Relaxed crystal structures

Rb2ScCl5 (P4/mmm), relaxed in r2SCAN+rVV10:
{"group": "P4/mmm", "cell": {"a": 7.14, "c": 4.936}, "sites": [["Rb", "2e", 0, 0.5, 0.5], ["Sc", "1a", 0, 0, 0], ["Cl", "1b", 0, 0, 0.5], ["Cl", "4j", 0.2437, 0.2437, 0]]}

Rb3YCl6 (P21/c), relaxed in r2SCAN+rVV10:
{"group": "P2_1/n", "cell": {"a": 7.497, "b": 8.17, "c": 10.801, "beta": 92.27}, "sites": [["Y", "2a", 0, 0, 0], ["Rb", "2d", 0, 0, 0.5], ["Rb", "4e", 0.5321, 0.9208, 0.2457], ["Cl", "4e", 0.1258, 0.0529, 0.2272], ["Cl", "4e", 0.7119, 0.1692, 0.0499], ["Cl", "4e", 0.1585, 0.2727, 0.9289]]}

Rb3LuCl6 (P21/c), relaxed in r2SCAN+rVV10:
{"group": "P2_1/n", "cell": {"a": 7.435, "b": 8.099, "c": 10.769, "beta": 91.72}, "sites": [["Lu", "2a", 0, 0, 0], ["Rb", "2d", 0, 0, 0.5], ["Rb", "4e", 0.5313, 0.9212, 0.2476], ["Cl", "4e", 0.119, 0.0472, 0.2243], ["Cl", "4e", 0.7144, 0.167, 0.0485], ["Cl", "4e", 0.1568, 0.271, 0.9332]]}

RbLuCl4 (P2/c), relaxed in r2SCAN+rVV10:
{"group": "P2/c", "cell": {"a": 7.359, "b": 7.233, "c": 7.008, "beta": 98.76}, "sites": [["Lu", "2e", 0, 0.1646, 0.25], ["Rb", "2f", 0.5, 0.7262, 0.25], ["Cl", "4g", 0.2036, 0.0805, 0.9835], ["Cl", "4g", 0.2287, 0.4019, 0.3797]]}

RbLuCl4 (Pbcn), relaxed in r2SCAN+rVV10:
{"group": "Pbcn", "cell": {"a": 7.128, "b": 17.227, "c": 6.615}, "sites": [["Lu", "4c", 0, 0.0673, 0.25], ["Rb", "4c", 0, 0.3263, 0.25], ["Cl", "8d", 0.1994, 0.0448, 0.9244], ["Cl", "8d", 0.2289, 0.168, 0.3638]]}

RbSr2Cl5 (I4/mcm), relaxed in r2SCAN+rVV10:
{"group": "I4/mcm", "cell": {"a": 8.104, "c": 13.537}, "sites": [["Rb", "4a", 0, 0, 0.25], ["Sr", "8h", 0.1585, 0.6585, 0], ["Cl", "4c", 0, 0, 0], ["Cl", "16l", 0.1465, 0.6465, 0.3679]]}

Rb3Y2Cl9 (P321), relaxed in r2SCAN+rVV10:
{"group": "P321", "cell": {"a": 7.314, "c": 9.166}, "sites": [["Rb", "1a", 0, 0, 0], ["Rb", "2d", "1/3", "2/3", 0.6376], ["Y", "2d", "1/3", "2/3", 0.1839], ["Cl", "3e", 0.4705, 0, 0], ["Cl", "6g", 0.1876, 0.3271, 0.3282]]}

RbSrCl3 (Cmcm), relaxed in r2SCAN+rVV10:
{"group": "Cmcm", "cell": {"a": 4.269, "b": 13.757, "c": 10.645}, "sites": [["Rb", "4c", 0, 0.252, 0.25], ["Sr", "4a", 0, 0, 0], ["Cl", "4c", 0, 0.9287, 0.25], ["Cl", "8f", 0, 0.6364, 0.4453]]}
